Relaxed structures: amorphous Ti71Bi19W10 oxide

A learned potential made each cell by melting and quenching, and DFT then relaxed it at 0 K.

A cell of the glass, with its volume free (Bi6O66Ti24W3), relaxed in r2SCAN+rVV10:
99
Lattice="10.6704 0 0 0 10.6704 0 0 0 10.6704" pbc="T T T"
Bi 8.361 9.22 0.007
O 6.936 2.989 0.136
O 1.589 7.275 0.199
O 3.976 8.992 0.435
Ti 7.216 4.96 0.707
O 3.876 2.529 0.778
O 1.118 2.542 0.983
O 5.52 0.326 1.124
Bi 10.588 4.373 1.127
Ti 5.156 7.363 1.091
Ti 2.299 8.676 1.166
O 8.202 0.596 1.287
O 8.02 6.565 1.305
O 5.634 5.462 1.394
Ti 7.475 2.259 1.692
O 2.817 0.293 1.9
O 8.37 3.923 1.946
O 3.545 7.158 1.976
O 10.651 0.374 2.226
Ti 4.482 1.281 2.159
O 8.642 8.955 2.346
Ti 1.585 1.46 2.478
Bi 3.554 4.632 2.467
O 6.077 7.802 2.691
O 5.99 2.436 2.843
O 1.626 5.591 2.861
O 1.561 8.781 2.896
W 9.055 10.642 3.013
W 7.947 7.145 3.159
O 2.988 2.516 3.32
O 9.712 6.634 3.288
O 8.754 1.856 3.351
O 10.665 3.761 3.401
O 7.267 0.03 3.956
O 4.669 0.69 4.049
Ti 0.374 5.529 4.108
O 7.17 5.82 4.105
Bi 4.125 7.725 4.24
O 1.449 0.815 4.298
O 4.064 5.49 4.398
Ti 9.257 3.197 4.532
Ti 1.124 9.527 4.478
O 9.909 10.097 4.526
O 7.984 8.251 4.631
Ti 6.129 1.871 4.803
Ti 3.168 1.111 5.115
O 7.365 3.282 5.112
O 9.349 4.984 5.197
O 2.864 9.761 5.192
O 0.806 7.997 5.485
Ti 7.103 9.651 5.482
O 1.202 5.195 5.718
O 5.478 8.884 5.744
O 4.785 2.594 5.804
O 10.172 2.656 5.965
Ti 7.301 5.116 5.964
O 2.288 2.509 6.186
O 6.699 0.752 6.27
Bi 3.409 4.712 6.386
O 3.334 7.457 6.388
O 7.732 6.818 6.657
O 5.711 5.169 6.79
O 3.881 0.498 6.856
Ti 10.269 4.707 6.942
Ti 3.891 9.266 6.991
O 8.255 9.645 7.028
O 0.642 0.274 7.062
Ti 0.855 2.103 7.182
Ti 1.403 7.547 7.182
O 8.414 4.409 7.439
O 10.341 6.465 7.389
Ti 9.024 7.904 7.47
Ti 7.7 0.703 7.948
Ti 4.686 1.918 7.922
O 2.292 9.099 8.018
O 0.612 3.733 8.068
O 2.198 6.12 8.176
O 0.049 8.611 8.159
O 8.901 1.945 8.294
O 6.443 2.252 8.279
O 4.971 9.104 8.417
Bi 6.104 6.865 8.474
O 3.657 3.262 8.59
W 0.814 10.293 8.881
Ti 7.956 3.453 9.028
O 8.251 7.694 9.021
O 1.568 1.416 9.054
O 4.321 0.847 9.381
O 9.808 10.568 9.379
O 7.029 10.564 9.462
O 6.954 5.18 9.557
Ti 2.64 6.156 9.906
O 4.404 6.51 10.015
O 9.26 3.977 10.107
Ti 5.2 10.074 10.11
Ti 2.669 2.706 10.168
O 1.433 9.78 10.528
O 2.246 4.502 10.586
O 6.302 8.396 10.637

A cell of the glass, with its volume free (Bi6O67Ti23W4), relaxed in r2SCAN+rVV10:
100
Lattice="11.0128 0 0 0 11.0128 0 0 0 11.0128" pbc="T T T"
Ti 9.93 0.109 0.018
O 8.211 4.176 0.055
O 0.769 0.275 0.291
O 9.04 1.605 0.264
Ti 4.537 3.74 0.342
O 5.698 2.35 0.509
O 10.841 8.011 0.529
O 2.516 9.303 0.535
Ti 5.118 0.577 0.672
O 3.232 1.076 0.743
O 5.254 5.322 0.725
O 1.851 5.589 0.791
O 6.089 8.153 1.05
O 6.816 10.627 0.977
W 4.258 8.376 1.144
Bi 7.222 5.952 1.205
Ti 8.414 2.941 1.446
O 9.398 10.145 1.668
O 4.373 10.115 1.807
Ti 2.105 10.803 1.759
O 3.504 3.598 1.959
O 1.366 1.724 2.13
O 9.991 3.425 2.141
W 10.755 8.317 2.242
O 7.197 3.932 2.451
O 3.745 7.341 2.475
Ti 7.793 10.683 2.516
O 0.814 9.739 2.641
O 7.723 1.488 2.731
Bi 2.462 5.47 2.804
O 0.754 7.044 2.939
O 4.898 1.581 3
Ti 2.996 2.217 3.115
O 9.159 7.823 3.062
Ti 0.072 2.552 3.295
O 6.86 6.411 3.449
O 2.73 0.259 3.5
Ti 6.221 2.695 3.511
O 1.569 3.467 3.787
O 6.949 9.73 3.79
O 5.022 4.185 3.915
O 10.791 0.937 4.134
Ti 8.418 6.696 4.45
O 10.002 5.846 4.705
Ti 5.812 5.489 4.801
O 4.292 9.666 4.776
O 9.822 3.097 4.943
Ti 5.89 8.698 5.025
O 3.275 1.989 5.104
O 6.919 2.546 5.172
O 4.969 7.06 5.167
W 3.391 0.104 5.401
O 7.497 5.134 5.555
O 7.66 7.798 5.646
Ti 10.406 1.375 5.851
Ti 8.327 3.333 6.047
O 1.714 4.781 6.008
Ti 10.904 5.259 6.154
O 1.978 10.585 6.308
O 4.818 4.488 6.54
O 5.951 9.206 6.734
O 4.485 0.391 6.835
O 0.778 1.998 6.84
O 10.396 10.781 6.803
O 8.813 1.691 6.891
Bi 2.671 3.094 7.093
O 0.291 6.808 7.071
O 9.844 4.295 7.198
Bi 2.433 6.617 7.318
Ti 7.427 7.907 7.602
O 8.688 9.217 7.681
O 7.403 3.766 7.86
Ti 0.797 0.136 8.042
W 5.882 4.717 7.977
O 5.956 6.481 8.073
O 8.525 6.628 8.114
Ti 8.766 10.988 8.1
O 6.971 0.276 8.215
Ti 5.383 10.316 8.26
O 3.697 9.233 8.428
O 2.302 4.843 8.508
O 1.01 9.632 8.944
O 2.091 1.245 8.964
O 10.319 0.752 9.102
O 6.45 8.823 9.145
Bi 10.246 7.472 9.166
O 1.731 7.14 9.341
Bi 9.529 3.557 9.377
O 5.038 4.057 9.366
Ti 2.548 8.753 9.694
O 10.657 5.408 9.776
O 8.716 10.155 10.001
O 5.001 10.941 10.048
Ti 1.453 4.869 10.232
O 0.477 3.167 10.423
O 2.86 3.427 10.516
Ti 1.812 1.852 10.631
O 3.977 7.627 10.55
O 8.301 7.598 10.747
Ti 7.316 9.041 10.714

A cell of the glass, with its volume free (Bi6O64Ti23W3), relaxed in r2SCAN+rVV10:
96
Lattice="10.5596 0 0 0 10.5596 0 0 0 10.5596" pbc="T T T"
O 3.279 4.024 0.079
O 0.806 5.992 0.155
O 4.993 2.277 0.289
O 9.862 8.139 0.279
O 8.623 1.143 0.372
Ti 7.719 4.131 0.454
O 0.544 10.258 0.509
O 6.028 4.99 0.641
Ti 2.139 7.157 0.64
O 9.694 4.088 0.691
O 3.791 6.472 1.016
O 3.627 10.469 1.022
Ti 9.648 6.319 1.157
Ti 3.914 3.146 1.731
O 7.475 2.923 1.782
Ti 10.421 9.112 1.886
O 6.321 0.08 2.029
Ti 7.84 1.085 2.031
O 8.123 5.431 1.987
O 1.47 8.046 2.004
O 4.763 8.48 2.265
O 2.297 2.77 2.448
O 9.176 7.636 2.468
O 9.143 10.379 2.526
Bi 5.872 6.111 2.559
W 4.62 10.167 2.572
O 0.098 5.695 2.833
O 4.371 4.495 2.873
O 4.83 1.984 2.977
Bi 9.331 3.949 3.2
O 3.094 0.172 3.64
O 0.527 1.273 3.746
O 8.317 1.614 3.867
O 10.555 9.04 3.865
Ti 2.252 1.71 4.056
O 6.56 4.466 4.066
Bi 2.138 5.193 4.238
Ti 9.934 7.159 4.177
O 4.054 6.898 4.302
Ti 9.832 0.131 4.367
Ti 5.125 3.199 4.392
O 5.185 9.648 4.477
O 8.851 5.518 4.704
O 3.367 3.14 4.929
O 6.614 7.096 4.887
O 0.998 6.951 4.999
O 0.497 3.917 5.226
O 5.967 1.788 5.34
W 4.97 7.905 5.46
Ti 7.219 5.441 5.577
O 8.182 10.229 5.608
Ti 7.784 1.5 5.676
O 9.073 7.656 5.783
O 2.032 1.179 6.022
O 9.785 1.609 5.969
O 3.323 8.822 6.06
O 8.089 3.498 6.226
O 0.056 9.796 6.218
O 5.506 4.296 6.316
O 2.637 5.633 6.301
Bi 4.376 0.283 6.363
Ti 10.036 3.513 6.633
O 5.854 9.277 6.834
O 4.966 6.859 6.936
Ti 8.959 9.031 6.874
Bi 1.742 7.614 6.962
Ti 0.682 0.805 7.105
Ti 3.976 5.078 7.392
O 7.45 1.552 7.543
O 7.505 5.504 7.468
Ti 6.678 3.398 7.733
O 5.167 2.097 8.047
O 0.218 2.46 8.003
O 10.149 4.986 7.972
O 2.934 3.668 8.062
O 7.761 8.116 8.126
O 10.206 7.861 8.195
Ti 8.826 6.445 8.396
O 1.423 10.21 8.427
O 9.373 10.399 8.553
Ti 6.059 8.826 8.66
O 5.281 4.418 8.845
O 3.363 6.172 8.831
O 4.242 9.768 8.81
Ti 8.013 0.94 9.259
W 4.027 2.735 9.356
O 7.618 3.181 9.364
O 2.723 1.493 9.528
O 6.77 10.259 9.538
Ti 0.079 9.328 9.569
Bi 0.752 4 9.711
O 5.681 7.432 9.775
Ti 2.891 10.16 9.844
O 2.034 8.446 9.909
Ti 4.733 5.932 10.065
O 8.507 5.985 10.077

A cell of the glass, with its volume free (Bi6O64Ti23W3), relaxed in r2SCAN+rVV10:
96
Lattice="10.6401 0 0 0 10.6401 0 0 0 10.6401" pbc="T T T"
O 6.733 10.51 0.099
O 7.062 2.471 0.546
O 8.073 5.588 0.637
Ti 1.92 6.618 0.848
O 0.956 8.306 0.964
O 0.872 1.769 1.105
O 9.547 3.619 1.054
O 4.019 0.536 1.252
O 0.303 5.675 1.27
W 2.787 1.874 1.408
O 8.658 9.236 1.371
Ti 7.971 7.427 1.489
Ti 7.727 0.803 1.585
Ti 7.647 3.903 1.803
O 5.951 4.429 1.918
O 3.443 3.418 1.981
O 6.411 7.585 2.256
O 2.548 6.551 2.474
O 9.499 0.668 2.592
Bi 10.459 9.09 2.621
O 6.59 10.558 2.713
Ti 10.335 4.738 2.811
O 7.611 2.294 2.862
O 9.177 7.286 2.942
O 2.085 1.201 3.049
Ti 4.847 4.073 3.333
O 8.576 4.646 3.32
O 0.647 3.337 3.354
Ti 0.161 1.553 3.472
O 4.78 5.945 3.652
O 4.612 1.864 3.758
Ti 5.819 7.411 3.989
Ti 5.479 0.294 4.061
O 0.333 5.882 4.105
O 4.933 9.019 4.18
O 6.201 3.804 4.55
Bi 2.51 6.168 4.587
O 0.629 0.179 4.731
O 3.342 4.143 4.674
Ti 7.667 2.542 4.764
O 9.528 2.25 4.906
Ti 9.368 6.866 4.965
O 7.418 7.405 5.019
O 10.546 8.324 5.005
O 6.752 1.011 5.267
Bi 2.998 2.064 5.338
O 2.498 8.681 5.541
O 4.204 0.135 5.75
O 4.805 7.156 5.808
O 9.605 5.478 6.193
W 4.153 8.789 6.252
W 0.58 9.736 6.255
O 7.767 3.405 6.477
O 4.856 2.505 6.662
Bi 5.755 4.523 6.741
O 5.96 9.508 6.674
O 9.142 7.682 6.844
Bi 9.856 3.421 6.884
O 9.807 10.43 6.915
Ti 7.391 8.229 7
O 1.883 0.111 7.104
Ti 5.584 0.85 7.149
O 1.129 5.325 7.466
O 2.368 2.792 7.656
O 0.867 8.286 7.69
Ti 10.443 6.635 7.834
O 6.706 6.79 7.843
O 3.785 5.261 7.93
O 3.903 8.259 7.974
O 6.963 1.357 8.179
O 7.753 9.371 8.339
O 4.372 0.549 8.549
Ti 2.216 4.347 8.598
Ti 2.265 1.12 8.713
O 9.024 5.728 8.825
O 6.525 4.266 8.939
O 0.49 1.405 8.969
O 9.012 3.164 9.15
Ti 3.927 6.584 9.272
Ti 7.305 2.655 9.383
Ti 7.146 6.104 9.525
O 0.427 6.724 9.645
O 0.633 3.946 9.719
Ti 1.076 8.727 9.692
O 10.148 9.463 9.698
O 2.267 10.192 9.782
Ti 8.309 9.663 10.011
O 2.828 2.252 10.211
O 2.792 5.361 10.221
O 5.445 6.485 10.164
O 2.936 7.79 10.3
O 7.751 7.79 10.258
Bi 4.589 9.84 10.264
Ti 10.297 2.127 10.387
Ti 9.987 5.059 10.357
O 8.968 0.883 10.618

A cell of the glass, with its volume free (Bi6O67Ti23W4), relaxed in r2SCAN+rVV10:
100
Lattice="10.875 0 0 0 10.875 0 0 0 10.875" pbc="T T T"
O 10.824 1.837 0.014
W 8.886 1.418 0.173
O 7.402 5.854 0.53
O 1.917 6.003 0.649
O 1.065 8.668 0.628
Bi 5.795 2.645 0.89
O 1.864 3.316 0.863
O 9.439 10.519 0.948
O 7.338 1.024 1.002
Bi 6.176 7.544 1.181
Ti 0.003 3.497 1.333
O 3.674 7.949 1.324
O 9.123 7.943 1.443
O 4.191 4.636 1.568
O 9.595 4.967 1.577
W 1.968 7.634 1.681
O 3.871 2.036 1.753
O 9.542 2.331 2.004
Ti 2.781 3.706 2.474
Ti 9.459 6.458 2.547
Ti 8.947 9.723 2.558
O 0.517 6.7 2.739
O 7.201 8.937 2.695
O 0.789 3.836 3.035
O 10.651 9.348 2.974
O 5.017 10.42 3.002
O 5.96 2.171 3.095
O 7.671 6.383 3.24
Ti 4.22 1.199 3.37
O 2.266 8.544 3.394
O 0.378 1.111 3.65
O 2.75 5.392 3.65
O 2.743 0.052 3.666
O 8.577 0.305 3.653
Ti 9.402 1.844 3.804
Ti 1.049 10.192 3.881
O 2.934 2.665 3.975
O 5.044 7.732 3.964
Ti 3.984 9.325 3.964
O 8.116 3.3 4.175
Ti 0.871 5.532 4.287
O 9.777 5.519 4.283
Ti 7.114 8.204 4.422
Ti 7.946 5.112 4.675
Ti 6.348 2.617 4.773
O 8.917 8.497 4.794
Ti 1.229 2.316 4.912
O 5.911 4.399 4.877
O 4.941 1.458 5.222
Bi 4.322 5.957 5.169
O 6.525 9.587 5.4
O 10.154 2.288 5.488
O 1.094 6.83 5.478
O 1.267 4.12 5.637
O 6.912 6.662 5.563
O 0.684 9.714 5.564
O 4.043 9.955 5.707
O 7.294 1.379 5.945
O 1.918 1.295 6.087
Ti 5.83 0.075 6.322
Ti 9.906 9.1 6.359
O 8.225 4.912 6.516
O 9.429 10.66 6.923
O 3.054 8.171 7.133
O 2.991 5.706 7.192
Bi 8.965 1.846 7.278
Ti 1.458 7.175 7.262
Bi 2.499 10.433 7.257
Ti 1.84 4.212 7.432
W 7.435 6.378 7.446
O 3.48 3.157 7.453
O 8.463 7.82 7.518
O 4.434 0.506 7.74
O 0.15 8.4 7.694
O 5.68 6.77 7.807
O 0.498 5.596 7.942
O 6.695 10.371 7.943
O 6.111 2.633 7.969
O 0.662 2.827 8.137
W 4.531 2.236 8.605
Ti 3.967 7.383 8.642
O 7.884 5.438 8.922
O 2.107 7.139 9.209
O 4.501 8.983 9.289
O 2.687 1.529 9.431
O 8.754 0.634 9.459
O 2.175 4.412 9.452
Ti 5.895 10.187 9.488
Ti 1.337 2.602 9.814
Ti 0.765 5.886 9.779
O 4.502 3.507 10.019
O 5.372 1.011 10.109
O 4.504 6.314 10.153
O 9.955 6.627 10.15
Bi 9.342 8.803 10.312
O 10.739 4.306 10.444
O 7.046 8.97 10.498
O 8.357 3.158 10.585
Ti 8.742 5.086 10.567
Ti 3.52 4.977 10.767

A cell of the glass, with its volume free (Bi8O69Ti24W3), relaxed in r2SCAN+rVV10:
104
Lattice="11.2183 0 0 0 11.2183 0 0 0 11.2183" pbc="T T T"
O 4.631 0.289 0.098
O 6.387 6.096 0.062
Ti 8.525 9.957 0.126
O 8.981 0.595 0.258
Ti 4.904 9.724 0.282
O 9.09 5.457 0.388
O 3.187 4.261 0.612
Ti 1.535 10.138 0.575
Ti 5.563 1.781 0.776
Ti 1.416 3.881 0.798
O 5.73 3.695 1.001
O 0.617 8.877 1.507
O 8.852 2.862 1.898
O 4.834 9.027 1.906
O 2.222 11.081 1.911
O 6.671 1.078 1.971
O 4.033 2.165 1.961
Ti 8.506 1.104 2.071
O 1.288 2.432 2.083
Bi 7.908 4.818 2.073
O 0.762 5.002 2.083
O 4.784 5.773 2.051
O 8.593 10.059 2.067
Ti 4.573 3.927 2.642
O 2.432 7.186 2.631
O 8.395 7.422 2.616
Ti 2.596 1.327 2.857
Bi 4.437 7.517 3.312
Ti 1.023 8.519 3.317
Ti 1.748 5.559 3.545
W 8.812 8.861 3.548
O 9.397 0.965 3.642
O 2.991 4.176 3.596
Bi 10.851 2.619 3.682
O 9.28 4.754 3.782
O 10.573 9.334 3.813
O 5.72 3.66 3.921
O 0.307 6.943 3.905
O 3.943 0.643 3.996
O 2.335 9.368 4.263
O 1.37 1.184 4.445
O 7.5 9.552 4.54
Ti 10.186 5.886 4.807
O 0.612 4.673 4.861
O 2.864 6.509 5.021
O 9.193 7.48 5.103
Ti 3.506 10.535 5.07
O 5.01 9.64 5.453
O 6.295 1.004 5.642
Bi 4.567 2.84 5.82
Bi 8.068 2.189 5.999
O 10.737 2.282 6.061
Ti 6.565 10.435 6.125
Ti 1.189 1.254 6.344
O 8.546 0.037 6.464
O 3.013 0.357 6.518
O 1.878 2.915 6.503
O 10 5.198 6.494
O 6.395 3.704 6.7
Ti 0.296 3.958 6.743
O 3.951 4.827 6.713
O 1.339 7.799 6.698
W 2.803 6.177 6.807
O 0.198 10.746 7.103
O 7.403 9.012 7.203
Bi 8.744 7.191 7.361
O 1.414 5.326 7.549
Ti 0.841 8.98 7.831
Ti 9.582 10.631 7.761
O 5.787 10.693 7.872
O 4.713 2.291 8.029
O 3.719 7.215 7.967
O 10.093 8.784 7.964
O 7.701 2.117 8.128
O 2.575 9.604 8.328
O 1.679 1.363 8.475
Ti 6.236 3.314 8.501
O 10.975 3.428 8.457
Bi 3.796 0.407 8.614
O 9.96 0.937 8.807
O 7.387 4.802 9.048
Ti 6.695 9.374 8.956
O 7.458 7.631 9.275
O 8.199 10.545 9.318
O 9.826 6.062 9.375
O 1.178 7.973 9.548
Ti 3.121 8.249 9.473
Ti 0.34 1.427 9.611
O 4.954 4.402 9.696
O 4.902 9.011 9.652
Ti 8.299 1.529 9.853
Ti 10.401 4.275 9.929
Ti 7.898 6.063 10.159
O 6.522 1.971 10.325
O 9.087 3.025 10.324
O 0.661 11.067 10.541
O 0.726 5.045 10.662
O 3.691 6.688 10.66
O 0.393 2.692 10.914
O 9.572 8.661 10.909
Bi 11.06 7.083 11.125
O 2.993 9.296 11.119
O 6.755 9.567 11.1
W 4.693 5.312 11.196
